Relaxed surfaces of Cu5Si (P-62m)

Miller indices refer to the conventional cell with roughly a = 4.4 Å, c = 4.1 Å. A slab's termination, or an adsorbate's site, needn't be the most stable one. Unless it was free, the lattice is the bulk crystal's, which may come from another functional.

A (0001) slab (15 Cu and 3 Si atoms), relaxed in r2SCAN with the first 9 atoms held:
18
Lattice="4.4012 0 0 -2.2006 3.8116 0 0 0 24.4374" pbc="T T F"
Si 0 0 5.813
Cu 2.201 1.271 5.784
Cu 0 2.541 5.784
Cu 1.437 0 7.874
Cu -0.718 1.244 7.874
Cu 1.482 2.567 7.874
Si 0 0 9.939
Cu 2.201 1.271 9.939
Cu 0 2.541 9.939
Cu 1.44 0 12.001
Cu -0.72 1.247 12.001
Cu 1.481 2.564 12.001
Si 0 0 14.049
Cu 2.201 1.271 14.065
Cu 0 2.541 14.065
Cu 1.454 0 16.124
Cu -0.727 1.259 16.124
Cu 1.473 2.552 16.124

A (0001) slab with H added as an adsorbate (45 Cu, 1 H and 9 Si atoms), relaxed in r2SCAN with the first 27 atoms held:
55
Lattice="0 7.6231 0 -6.6018 3.8116 0 0 0 24.4374" pbc="T T F"
Si 0 0 5.813
Cu -2.201 1.271 5.784
Cu -4.401 2.541 5.784
Cu 0 2.541 5.784
Si -2.201 3.812 5.813
Cu -4.401 5.082 5.784
Cu 0 5.082 5.784
Cu -2.201 6.353 5.784
Si -4.401 7.623 5.813
Cu -0.718 1.244 7.874
Cu -2.919 2.567 7.874
Cu -5.165 3.812 7.874
Cu -0.764 3.812 7.874
Cu -2.919 5.056 7.874
Cu -5.12 6.379 7.874
Cu -0.718 6.379 7.874
Cu -2.965 7.623 7.874
Cu -5.12 8.867 7.874
Si 0 0 9.939
Cu -2.201 1.271 9.939
Cu -4.401 2.541 9.939
Cu 0 2.541 9.939
Si -2.201 3.812 9.939
Cu -4.401 5.082 9.939
Cu 0 5.082 9.939
Cu -2.201 6.353 9.939
Si -4.401 7.623 9.939
Cu -0.71 1.242 12.012
Cu -2.906 2.563 11.993
Cu -5.156 3.812 12.001
Cu -0.76 3.812 11.996
Cu -2.906 5.06 11.993
Cu -5.109 6.378 11.992
Cu -0.71 6.381 12.012
Cu -2.952 7.623 12.019
Cu -5.109 8.869 11.992
Si -2.197 3.812 14.036
Cu -6.587 6.355 14.048
Si -4.381 7.623 14.038
Cu -6.587 8.891 14.048
Cu -2.184 1.292 14.091
Cu -4.384 2.537 14.055
Si -6.559 3.812 14.089
Cu -4.384 5.086 14.055
Cu -2.184 6.331 14.091
Cu -0.694 1.25 16.131
Cu -0.712 3.812 16.113
Cu -5.118 6.384 16.103
Cu -0.694 6.373 16.131
Cu -2.926 7.623 16.109
Cu -5.118 8.862 16.103
Cu -2.89 2.546 16.174
Cu -5.107 3.812 16.177
Cu -2.89 5.077 16.174
H -3.614 3.812 17.076

A (0001) slab with H added as an adsorbate (45 Cu, 1 H and 9 Si atoms), relaxed in r2SCAN with the first 27 atoms held:
55
Lattice="0 7.6231 0 -6.6018 3.8116 0 0 0 24.4374" pbc="T T F"
Si 0 0 5.813
Cu -2.201 1.271 5.784
Cu -4.401 2.541 5.784
Cu 0 2.541 5.784
Si -2.201 3.812 5.813
Cu -4.401 5.082 5.784
Cu 0 5.082 5.784
Cu -2.201 6.353 5.784
Si -4.401 7.623 5.813
Cu -0.718 1.244 7.874
Cu -2.919 2.567 7.874
Cu -5.165 3.812 7.874
Cu -0.764 3.812 7.874
Cu -2.919 5.056 7.874
Cu -5.12 6.379 7.874
Cu -0.718 6.379 7.874
Cu -2.965 7.623 7.874
Cu -5.12 8.867 7.874
Si 0 0 9.939
Cu -2.201 1.271 9.939
Cu -4.401 2.541 9.939
Cu 0 2.541 9.939
Si -2.201 3.812 9.939
Cu -4.401 5.082 9.939
Cu 0 5.082 9.939
Cu -2.201 6.353 9.939
Si -4.401 7.623 9.939
Cu -0.712 1.249 11.988
Cu -2.926 2.57 11.988
Cu -5.167 3.807 12.007
Cu -0.763 3.806 12.001
Cu -2.915 5.056 12.007
Cu -5.122 6.382 12.007
Cu -0.723 6.381 12.001
Cu -2.963 7.615 11.988
Cu -5.115 8.871 12.001
Cu -2.201 1.271 14.013
Cu -4.401 5.082 14.041
Cu 0 5.082 14.042
Si -0.015 0.011 14.069
Cu -4.391 2.542 14.075
Cu -0.005 2.531 14.075
Si -2.203 3.793 14.069
Cu -2.207 6.361 14.075
Si -4.384 7.63 14.069
Cu -5.151 3.82 16.112
Cu -0.736 3.831 16.115
Cu -2.933 5.064 16.112
Cu -0.715 6.345 16.115
Cu -5.119 6.363 16.112
Cu -5.151 8.881 16.115
Cu -0.727 1.265 16.158
Cu -2.932 2.55 16.158
Cu -2.943 7.621 16.158
H -2.201 1.271 17.052

A (0001) slab with H added as an adsorbate (45 Cu, 1 H and 9 Si atoms), relaxed in r2SCAN with the first 27 atoms held:
55
Lattice="0 7.6231 0 -6.6018 3.8116 0 0 0 24.4374" pbc="T T F"
Si 0 0 5.813
Cu -2.201 1.271 5.784
Cu -4.401 2.541 5.784
Cu 0 2.541 5.784
Si -2.201 3.812 5.813
Cu -4.401 5.082 5.784
Cu 0 5.082 5.784
Cu -2.201 6.353 5.784
Si -4.401 7.623 5.813
Cu -0.718 1.244 7.874
Cu -2.919 2.567 7.874
Cu -5.165 3.812 7.874
Cu -0.764 3.812 7.874
Cu -2.919 5.056 7.874
Cu -5.12 6.379 7.874
Cu -0.718 6.379 7.874
Cu -2.965 7.623 7.874
Cu -5.12 8.867 7.874
Si 0 0 9.939
Cu -2.201 1.271 9.939
Cu -4.401 2.541 9.939
Cu 0 2.541 9.939
Si -2.201 3.812 9.939
Cu -4.401 5.082 9.939
Cu 0 5.082 9.939
Cu -2.201 6.353 9.939
Si -4.401 7.623 9.939
Cu -0.719 1.248 11.992
Cu -2.92 2.563 12.014
Cu -5.16 3.812 11.993
Cu -0.758 3.812 12.015
Cu -2.92 5.06 12.014
Cu -5.121 6.375 12.009
Cu -0.719 6.376 11.992
Cu -2.959 7.623 12.009
Cu -5.121 8.871 12.009
Si -6.6 3.812 14.001
Si -2.199 3.812 14.029
Si -4.399 7.623 14.032
Cu -2.181 1.265 14.092
Cu -0.002 2.523 14.093
Cu -4.413 2.554 14.093
Cu -4.413 5.07 14.093
Cu -0.002 5.1 14.093
Cu -2.181 6.358 14.092
Cu -2.921 2.559 16.119
Cu -0.752 3.812 16.119
Cu -2.921 5.064 16.119
Cu -5.114 6.383 16.131
Cu -2.966 7.623 16.132
Cu -5.114 8.863 16.131
Cu -0.72 1.253 16.199
Cu -5.154 3.812 16.198
Cu -0.72 6.37 16.199
H -6.599 3.812 17.141

A (11-20) slab (20 Cu and 4 Si atoms), relaxed in r2SCAN with the first 12 atoms held:
24
Lattice="4.119 0 0 0 7.6231 0 0 0 21.506" pbc="T T F"
Cu 2.059 0 5.908
Cu 2.059 2.545 5.936
Cu 2.059 5.078 5.936
Si 0 3.812 6.481
Cu 0 1.289 6.555
Cu 0 6.334 6.555
Cu 2.059 3.812 8.021
Cu 2.059 1.244 8.067
Cu 2.059 6.379 8.067
Si 0 0 8.785
Cu 0 2.541 8.785
Cu 0 5.082 8.785
Cu 2.059 0 10.246
Cu 2.059 2.571 10.292
Cu 2.059 5.052 10.292
Cu 0 1.271 10.926
Cu 0 6.352 10.926
Si 0 3.812 11.004
Cu 2.059 3.812 12.493
Cu 2.059 1.224 12.552
Cu 2.059 6.399 12.552
Si 0 0 13.02
Cu 0 2.523 13.078
Cu 0 5.1 13.078

A (11-20) slab (20 Cu and 4 Si atoms), relaxed in r2SCAN with the first 12 atoms held:
24
Lattice="4.119 0 0 0 7.6231 0 0 0 21.506" pbc="T T F"
Si 0 0 5.948
Cu 0 2.537 5.909
Cu 0 5.086 5.909
Cu 2.059 1.225 6.442
Cu 2.059 6.398 6.442
Cu 2.059 3.812 6.534
Cu 0 1.271 8.021
Si 0 3.812 8.021
Cu 0 6.353 8.021
Cu 2.059 2.568 8.739
Cu 2.059 5.056 8.739
Cu 2.059 0 8.785
Si 0 0 10.234
Cu 0 2.547 10.236
Cu 0 5.076 10.236
Cu 2.059 1.249 10.93
Cu 2.059 6.374 10.93
Cu 2.059 3.812 10.955
Cu 0 1.288 12.453
Si 0 3.812 12.525
Cu 0 6.335 12.453
Cu 2.059 0 13.088
Cu 2.059 2.549 13.057
Cu 2.059 5.074 13.057

A (11-20) slab with H added as an adsorbate (40 Cu, 1 H and 8 Si atoms), relaxed in r2SCAN with the first 24 atoms held:
49
Lattice="-8.2379 0 0 -4.119 -7.6231 0 0 0 21.506" pbc="T T F"
Cu -8.238 -5.086 5.909
Cu -4.119 -5.086 5.909
Cu -8.238 -2.537 5.909
Cu -4.119 -2.537 5.909
Si -4.119 0 5.948
Si 0 0 5.948
Cu -10.297 -6.398 6.442
Cu -6.178 -6.398 6.442
Cu -6.178 -1.225 6.442
Cu -2.059 -1.225 6.442
Cu -6.178 -3.812 6.534
Cu -2.059 -3.812 6.534
Cu -8.238 -6.353 8.021
Cu -4.119 -6.353 8.021
Si -8.238 -3.812 8.021
Si -4.119 -3.812 8.021
Cu -8.238 -1.271 8.021
Cu -4.119 -1.271 8.021
Cu -10.297 -5.056 8.739
Cu -6.178 -5.056 8.739
Cu -6.178 -2.568 8.739
Cu -2.059 -2.568 8.739
Cu -6.178 0 8.785
Cu -2.059 0 8.785
Si -12.351 -7.618 10.248
Si -8.236 -7.615 10.229
Cu -8.229 -5.075 10.229
Cu -8.248 -2.547 10.225
Cu -4.123 -2.547 10.222
Cu -4.115 -5.09 10.259
Cu -10.286 -6.365 10.902
Cu -6.156 -6.378 10.937
Cu -6.187 -3.804 10.936
Cu -2.078 -1.253 10.923
Cu -6.189 -1.231 10.942
Cu -10.298 -3.823 10.972
Cu -8.238 -6.327 12.432
Cu -8.273 -1.304 12.437
Cu -4.154 -1.26 12.449
Cu -4.134 -6.318 12.514
Si -8.268 -3.809 12.522
Si -4.148 -3.748 12.477
Cu -6.207 -5.048 13.035
Cu -6.209 -2.535 13.046
Cu -6.207 -7.621 13.081
Cu -10.31 -5.061 13.1
Cu -2.098 -2.542 13.053
Cu -6.197 -0.006 13.126
H -11.179 -6.348 13.797

A (11-20) slab with H added as an adsorbate (40 Cu, 1 H and 8 Si atoms), relaxed in r2SCAN with the first 24 atoms held:
49
Lattice="-8.2379 0 0 -4.119 -7.6231 0 0 0 21.506" pbc="T T F"
Cu -10.297 -5.078 5.936
Cu -6.178 -5.078 5.936
Cu -6.178 -2.545 5.936
Cu -2.059 -2.545 5.936
Cu -6.178 0 5.908
Cu -2.059 0 5.908
Si -8.238 -3.812 6.481
Si -4.119 -3.812 6.481
Cu -8.238 -6.334 6.555
Cu -4.119 -6.334 6.555
Cu -8.238 -1.289 6.555
Cu -4.119 -1.289 6.555
Cu -6.178 -3.812 8.021
Cu -2.059 -3.812 8.021
Cu -10.297 -6.379 8.067
Cu -6.178 -6.379 8.067
Cu -6.178 -1.244 8.067
Cu -2.059 -1.244 8.067
Cu -8.238 -5.082 8.785
Cu -4.119 -5.082 8.785
Cu -8.238 -2.541 8.785
Cu -4.119 -2.541 8.785
Si -4.119 0 8.785
Si 0 0 8.785
Cu -6.163 -7.62 10.241
Cu -6.163 -0.002 10.24
Cu -6.186 -5.058 10.277
Cu -10.286 -5.046 10.311
Cu -6.185 -2.565 10.277
Cu -2.048 -2.576 10.312
Cu -8.217 -6.367 10.925
Si -4.127 -3.811 10.927
Cu -8.217 -1.255 10.924
Cu -4.099 -6.329 10.951
Si -8.238 -3.811 11.018
Cu -4.099 -1.293 10.952
Cu -10.232 -6.424 12.533
Cu -10.227 -3.81 12.534
Cu -6.122 -3.811 12.459
Cu -1.994 -1.198 12.535
Cu -6.108 -6.384 12.555
Cu -6.108 -1.237 12.555
Si -12.285 -7.619 13.032
Si -4.047 -0.003 13.032
Cu -8.156 -5.111 13.066
Cu -4.048 -5.095 13.113
Cu -8.156 -2.51 13.067
Cu -4.048 -2.528 13.115
H -3.136 -3.813 13.832

A (11-20) slab with H added as an adsorbate (40 Cu, 1 H and 8 Si atoms), relaxed in r2SCAN with the first 24 atoms held:
49
Lattice="-8.2379 0 0 -4.119 -7.6231 0 0 0 21.506" pbc="T T F"
Cu -10.297 -5.078 5.936
Cu -6.178 -5.078 5.936
Cu -6.178 -2.545 5.936
Cu -2.059 -2.545 5.936
Cu -6.178 0 5.908
Cu -2.059 0 5.908
Si -8.238 -3.812 6.481
Si -4.119 -3.812 6.481
Cu -8.238 -6.334 6.555
Cu -4.119 -6.334 6.555
Cu -8.238 -1.289 6.555
Cu -4.119 -1.289 6.555
Cu -6.178 -3.812 8.021
Cu -2.059 -3.812 8.021
Cu -10.297 -6.379 8.067
Cu -6.178 -6.379 8.067
Cu -6.178 -1.244 8.067
Cu -2.059 -1.244 8.067
Cu -8.238 -5.082 8.785
Cu -4.119 -5.082 8.785
Cu -8.238 -2.541 8.785
Cu -4.119 -2.541 8.785
Si -4.119 0 8.785
Si 0 0 8.785
Cu -6.181 -0.017 10.244
Cu -6.179 -5.06 10.291
Cu -10.302 -5.034 10.305
Cu -6.178 -2.573 10.277
Cu -2.063 -2.57 10.29
Cu -2.066 -0.029 10.257
Cu -8.249 -6.361 10.895
Cu -4.123 -6.364 10.889
Cu -8.244 -1.286 10.936
Cu -4.123 -1.282 10.939
Si -8.234 -3.812 10.996
Si -4.131 -3.813 11.005
Cu -10.319 -6.41 12.519
Cu -6.2 -6.44 12.521
Cu -6.222 -3.811 12.49
Cu -2.093 -3.835 12.521
Cu -6.221 -1.249 12.575
Cu -2.093 -1.251 12.655
Si -4.127 -7.609 12.989
Cu -8.239 -5.145 13.035
Cu -4.175 -5.129 13.033
Si -4.165 -0.005 13.002
Cu -8.277 -2.537 13.121
Cu -4.184 -2.544 13.083
H -1.718 -2.636 13.654

A (11-20) slab with H added as an adsorbate (40 Cu, 1 H and 8 Si atoms), relaxed in r2SCAN with the first 24 atoms held:
49
Lattice="-8.2379 0 0 -4.119 -7.6231 0 0 0 21.506" pbc="T T F"
Cu -10.297 -5.078 5.936
Cu -6.178 -5.078 5.936
Cu -6.178 -2.545 5.936
Cu -2.059 -2.545 5.936
Cu -6.178 0 5.908
Cu -2.059 0 5.908
Si -8.238 -3.812 6.481
Si -4.119 -3.812 6.481
Cu -8.238 -6.334 6.555
Cu -4.119 -6.334 6.555
Cu -8.238 -1.289 6.555
Cu -4.119 -1.289 6.555
Cu -6.178 -3.812 8.021
Cu -2.059 -3.812 8.021
Cu -10.297 -6.379 8.067
Cu -6.178 -6.379 8.067
Cu -6.178 -1.244 8.067
Cu -2.059 -1.244 8.067
Cu -8.238 -5.082 8.785
Cu -4.119 -5.082 8.785
Cu -8.238 -2.541 8.785
Cu -4.119 -2.541 8.785
Si -4.119 0 8.785
Si 0 0 8.785
Cu -6.178 -7.613 10.24
Cu -6.178 -0.01 10.24
Cu -6.178 -5.053 10.282
Cu -10.297 -5.047 10.302
Cu -6.178 -2.57 10.282
Cu -2.059 -2.576 10.302
Cu -8.238 -6.351 10.932
Cu -4.119 -6.351 10.932
Cu -8.238 -1.272 10.932
Cu -4.119 -1.272 10.932
Si -8.232 -3.812 10.986
Si -4.125 -3.812 10.986
Cu -10.297 -6.439 12.516
Cu -6.178 -3.812 12.485
Cu -2.059 -3.812 12.488
Cu -2.059 -1.184 12.516
Cu -6.178 -6.375 12.573
Cu -6.178 -1.248 12.573
Si -4.119 0 13.029
Si 0 0 13.029
Cu -8.245 -5.103 13.079
Cu -4.112 -5.103 13.079
Cu -8.245 -2.52 13.079
Cu -4.112 -2.52 13.079
H -2.059 -3.812 14.003
